Relaxed structures from a DFT study of Mo(C2H5)I3 adsorbed on Mo(110)

They can include metastable forms and reference structures, such as a clean host or a free molecule. Learned potentials proposed many of the starting structures, and made any amorphous part.

A slab (C2H5I3Mo65), relaxed in rev-vdW-DF2 with the first 32 atoms held:
75
Lattice="10.9074 0 0 -3.6358 10.2836 0 0 0 25" pbc="T T F"
Mo 0 0 6
Mo 2.727 0 6
Mo 5.454 0 6
Mo 8.181 0 6
Mo -0.909 2.571 6
Mo 1.818 2.571 6
Mo 4.545 2.571 6
Mo 7.272 2.571 6
Mo -1.818 5.142 6
Mo 0.909 5.142 6
Mo 3.636 5.142 6
Mo 6.363 5.142 6
Mo -2.727 7.713 6
Mo 0 7.713 6
Mo 2.727 7.713 6
Mo 5.454 7.713 6
Mo 0.909 1.285 8.226
Mo 3.636 1.285 8.226
Mo 6.363 1.285 8.226
Mo 9.089 1.285 8.226
Mo 0 3.856 8.226
Mo 2.727 3.856 8.226
Mo 5.454 3.856 8.226
Mo 8.181 3.856 8.226
Mo -0.909 6.427 8.226
Mo 1.818 6.427 8.226
Mo 4.545 6.427 8.226
Mo 7.272 6.427 8.226
Mo -1.818 8.998 8.226
Mo 0.909 8.998 8.226
Mo 3.636 8.998 8.226
Mo 6.363 8.998 8.226
Mo -1.809 5.127 10.446
Mo 0.017 0.021 10.453
Mo 2.732 0.022 10.454
Mo -0.905 2.57 10.471
Mo 1.824 2.584 10.464
Mo 4.524 2.559 10.451
Mo 7.262 2.57 10.469
Mo 0.898 5.148 10.465
Mo 3.623 5.127 10.461
Mo 6.339 5.134 10.466
Mo -2.722 7.734 10.467
Mo -0.001 7.717 10.464
Mo 2.749 7.698 10.475
Mo 5.461 7.678 10.456
Mo 1.818 10.282 10.456
Mo 4.552 10.282 10.467
Mo 0.927 1.245 12.638
Mo 3.618 1.287 12.602
Mo 6.361 1.269 12.593
Mo -0.015 3.888 12.605
Mo 2.733 3.865 12.6
Mo 5.395 3.876 12.624
Mo 1.804 6.441 12.586
Mo 7.307 6.375 12.583
Mo -1.774 8.986 12.634
Mo 0.929 9.007 12.583
Mo 3.624 9.036 12.595
Mo 6.379 9.027 12.637
Mo 9.006 1.349 12.657
Mo 8.242 3.804 12.656
Mo -0.85 6.407 12.667
Mo 4.555 6.454 12.79
H 3.512 6.498 14.531
Mo 6.34 7.52 14.598
I 10.238 0.409 14.993
I 6.844 4.547 15.003
H 3.271 9.061 14.985
C 4.285 7.098 15.172
I -1.685 7.666 15.173
C 3.509 8.283 15.747
H 4.468 6.343 15.967
H 2.54 7.983 16.185
H 4.092 8.8 16.527

A slab (C2H5I3Mo65), relaxed in rev-vdW-DF2 with the first 32 atoms held:
75
Lattice="10.9074 0 0 -3.6358 10.2836 0 0 0 25" pbc="T T F"
Mo 0 0 6
Mo 2.727 0 6
Mo 5.454 0 6
Mo 8.181 0 6
Mo -0.909 2.571 6
Mo 1.818 2.571 6
Mo 4.545 2.571 6
Mo 7.272 2.571 6
Mo -1.818 5.142 6
Mo 0.909 5.142 6
Mo 3.636 5.142 6
Mo 6.363 5.142 6
Mo -2.727 7.713 6
Mo 0 7.713 6
Mo 2.727 7.713 6
Mo 5.454 7.713 6
Mo 0.909 1.285 8.226
Mo 3.636 1.285 8.226
Mo 6.363 1.285 8.226
Mo 9.089 1.285 8.226
Mo 0 3.856 8.226
Mo 2.727 3.856 8.226
Mo 5.454 3.856 8.226
Mo 8.181 3.856 8.226
Mo -0.909 6.427 8.226
Mo 1.818 6.427 8.226
Mo 4.545 6.427 8.226
Mo 7.272 6.427 8.226
Mo -1.818 8.998 8.226
Mo 0.909 8.998 8.226
Mo 3.636 8.998 8.226
Mo 6.363 8.998 8.226
Mo 3.648 5.158 10.448
Mo 2.738 7.732 10.445
Mo 8.185 7.688 10.442
Mo 4.536 10.266 10.441
Mo 7.268 10.264 10.448
Mo 2.716 0.005 10.469
Mo 5.442 0.009 10.469
Mo 1.816 2.579 10.479
Mo 4.538 2.588 10.461
Mo 7.275 2.565 10.477
Mo 9.996 2.552 10.464
Mo 6.376 5.132 10.467
Mo 9.085 5.149 10.465
Mo 0.924 5.151 10.464
Mo -0.001 7.715 10.476
Mo 5.461 7.708 10.466
Mo 9.086 1.236 12.625
Mo 6.322 1.288 12.594
Mo -0.011 3.862 12.612
Mo 5.479 3.853 12.606
Mo 1.874 6.433 12.617
Mo 4.551 6.422 12.583
Mo 7.283 6.413 12.616
Mo -1.799 8.98 12.632
Mo 0.944 9.009 12.588
Mo 3.648 8.998 12.596
Mo 6.349 8.988 12.578
Mo 0.867 1.28 12.661
Mo 3.625 1.278 12.658
Mo 2.761 3.877 12.698
Mo 8.142 3.873 12.658
Mo -0.957 6.479 12.654
Mo 1.364 2.941 14.66
I 0.551 5.77 15.019
I 2.238 0.242 15.056
I 9.315 2.635 15.057
H 3.662 4.588 15.341
H 4.138 2.863 15.43
C 3.3 3.566 15.52
H 1.485 3.063 16.756
C 2.571 3.428 16.85
H 2.466 4.377 17.393
H 3.022 2.67 17.506

A slab (C2H5I3Mo65), relaxed in rev-vdW-DF2 with the first 32 atoms held:
75
Lattice="10.9074 0 0 -3.6358 10.2836 0 0 0 25" pbc="T T F"
Mo 0 0 6
Mo 2.727 0 6
Mo 5.454 0 6
Mo 8.181 0 6
Mo -0.909 2.571 6
Mo 1.818 2.571 6
Mo 4.545 2.571 6
Mo 7.272 2.571 6
Mo -1.818 5.142 6
Mo 0.909 5.142 6
Mo 3.636 5.142 6
Mo 6.363 5.142 6
Mo -2.727 7.713 6
Mo 0 7.713 6
Mo 2.727 7.713 6
Mo 5.454 7.713 6
Mo 0.909 1.285 8.226
Mo 3.636 1.285 8.226
Mo 6.363 1.285 8.226
Mo 9.089 1.285 8.226
Mo 0 3.856 8.226
Mo 2.727 3.856 8.226
Mo 5.454 3.856 8.226
Mo 8.181 3.856 8.226
Mo -0.909 6.427 8.226
Mo 1.818 6.427 8.226
Mo 4.545 6.427 8.226
Mo 7.272 6.427 8.226
Mo -1.818 8.998 8.226
Mo 0.909 8.998 8.226
Mo 3.636 8.998 8.226
Mo 6.363 8.998 8.226
Mo 1.844 2.603 10.432
Mo 0.909 5.139 10.425
Mo 6.384 5.154 10.449
Mo 4.54 10.281 10.425
Mo 5.452 0 10.465
Mo -0.889 2.574 10.46
Mo 4.549 2.579 10.463
Mo 7.27 2.575 10.471
Mo -1.808 5.132 10.474
Mo 3.639 5.147 10.494
Mo -0.009 7.715 10.475
Mo 2.723 7.708 10.468
Mo 5.43 7.699 10.452
Mo 8.169 7.715 10.47
Mo -0.916 10.272 10.452
Mo 7.268 10.268 10.458
Mo 6.401 1.23 12.605
Mo 0.967 1.3 12.597
Mo 3.702 1.277 12.635
Mo 9.059 1.252 12.632
Mo 5.483 3.836 12.646
Mo 2.636 3.904 12.616
Mo 8.119 3.856 12.648
Mo -0.919 6.429 12.579
Mo 1.786 6.443 12.629
Mo 4.627 6.405 12.623
Mo 7.275 6.427 12.611
Mo 0.84 9.047 12.618
Mo 3.593 9.009 12.623
Mo -0.001 3.836 12.652
Mo 6.362 9.022 12.655
Mo -1.826 8.975 12.774
Mo 0.008 0.217 14.498
H -1.25 8.554 14.72
I 3.994 2.965 14.929
I 3.229 7.343 14.925
I 9.513 2.814 15.049
C -2.175 9.055 15.18
H 7.761 7.129 15.47
H -1.705 9.866 15.793
C 8.035 8.018 16.062
H 7.099 8.404 16.505
H -2.225 7.693 16.896

A slab (C2H5I3Mo65), relaxed in rev-vdW-DF2 with the first 32 atoms held:
75
Lattice="10.9074 0 0 -3.6358 10.2836 0 0 0 25" pbc="T T F"
Mo 0 0 6
Mo 2.727 0 6
Mo 5.454 0 6
Mo 8.181 0 6
Mo -0.909 2.571 6
Mo 1.818 2.571 6
Mo 4.545 2.571 6
Mo 7.272 2.571 6
Mo -1.818 5.142 6
Mo 0.909 5.142 6
Mo 3.636 5.142 6
Mo 6.363 5.142 6
Mo -2.727 7.713 6
Mo 0 7.713 6
Mo 2.727 7.713 6
Mo 5.454 7.713 6
Mo 0.909 1.285 8.226
Mo 3.636 1.285 8.226
Mo 6.363 1.285 8.226
Mo 9.089 1.285 8.226
Mo 0 3.856 8.226
Mo 2.727 3.856 8.226
Mo 5.454 3.856 8.226
Mo 8.181 3.856 8.226
Mo -0.909 6.427 8.226
Mo 1.818 6.427 8.226
Mo 4.545 6.427 8.226
Mo 7.272 6.427 8.226
Mo -1.818 8.998 8.226
Mo 0.909 8.998 8.226
Mo 3.636 8.998 8.226
Mo 6.363 8.998 8.226
Mo 1.801 2.575 10.446
Mo 8.176 0.006 10.467
Mo -0.911 2.574 10.471
Mo 4.563 2.583 10.467
Mo 7.285 2.594 10.454
Mo 0.918 5.134 10.465
Mo 3.64 5.142 10.464
Mo -1.808 5.152 10.464
Mo 6.382 5.154 10.454
Mo -0.01 7.695 10.461
Mo 2.705 7.729 10.475
Mo 5.452 7.712 10.456
Mo 8.176 7.689 10.451
Mo -0.908 10.258 10.466
Mo 1.783 10.279 10.456
Mo 7.274 10.274 10.469
Mo 3.574 1.302 12.583
Mo 6.384 1.311 12.636
Mo 0.035 3.853 12.604
Mo 5.427 3.893 12.634
Mo 8.137 3.859 12.638
Mo -0.903 6.436 12.6
Mo 1.835 6.42 12.587
Mo 4.546 6.449 12.583
Mo 7.279 6.411 12.602
Mo -1.78 8.949 12.625
Mo 3.675 9 12.595
Mo 6.347 8.991 12.593
Mo 9.177 1.227 12.657
Mo 0.839 1.326 12.656
Mo 2.688 3.906 12.667
Mo 0.929 9.018 12.79
H 1.31 8.05 14.531
Mo 4.976 0.772 14.599
I 2.006 0.256 15.003
I 7.88 2.075 14.994
H 3.812 8.693 14.995
I 4.154 3.537 15.172
C 1.622 8.977 15.173
C 2.995 8.634 15.75
H 0.847 8.9 15.966
H 3.039 7.611 16.166
H 3.277 9.339 16.549

A slab (C2H5I3Mo65), relaxed in rev-vdW-DF2 with the first 32 atoms held:
75
Lattice="10.9074 0 0 -3.6358 10.2836 0 0 0 25" pbc="T T F"
Mo 0 0 6
Mo 2.727 0 6
Mo 5.454 0 6
Mo 8.181 0 6
Mo -0.909 2.571 6
Mo 1.818 2.571 6
Mo 4.545 2.571 6
Mo 7.272 2.571 6
Mo -1.818 5.142 6
Mo 0.909 5.142 6
Mo 3.636 5.142 6
Mo 6.363 5.142 6
Mo -2.727 7.713 6
Mo 0 7.713 6
Mo 2.727 7.713 6
Mo 5.454 7.713 6
Mo 0.909 1.285 8.226
Mo 3.636 1.285 8.226
Mo 6.363 1.285 8.226
Mo 9.089 1.285 8.226
Mo 0 3.856 8.226
Mo 2.727 3.856 8.226
Mo 5.454 3.856 8.226
Mo 8.181 3.856 8.226
Mo -0.909 6.427 8.226
Mo 1.818 6.427 8.226
Mo 4.545 6.427 8.226
Mo 7.272 6.427 8.226
Mo -1.818 8.998 8.226
Mo 0.909 8.998 8.226
Mo 3.636 8.998 8.226
Mo 6.363 8.998 8.226
Mo 3.656 5.158 10.444
Mo 2.735 7.731 10.441
Mo 4.534 10.265 10.443
Mo 2.714 0.004 10.471
Mo 5.442 0.005 10.458
Mo 1.796 2.566 10.459
Mo 4.538 2.593 10.469
Mo 7.267 2.572 10.488
Mo 9.994 2.554 10.467
Mo 0.931 5.144 10.464
Mo 6.383 5.14 10.461
Mo 9.081 5.14 10.472
Mo -2.719 7.691 10.455
Mo -0.007 7.713 10.474
Mo 5.461 7.71 10.472
Mo 7.263 10.255 10.454
Mo 3.638 1.241 12.618
Mo 9.1 1.23 12.616
Mo 6.325 1.264 12.599
Mo -0.008 3.85 12.626
Mo 4.554 6.442 12.566
Mo 7.293 6.41 12.62
Mo 1.838 6.451 12.614
Mo -1.805 9 12.644
Mo 0.944 8.994 12.587
Mo 3.637 9.008 12.595
Mo 6.361 8.998 12.588
Mo 0.882 1.307 12.672
Mo 5.449 3.801 12.691
Mo 2.787 3.918 12.687
Mo 8.102 3.877 12.668
Mo -0.947 6.462 12.658
Mo 1.494 3.063 14.595
H 4.9 3.32 14.632
C 3.893 3.864 14.768
H 4.127 6.071 14.935
I 9.423 2.674 15.024
I 2.281 0.345 15.094
I 0.559 5.84 15.082
H 3.53 3.078 15.495
C 4.124 5.156 15.567
H 5.09 5.127 16.097
H 3.331 5.325 16.312
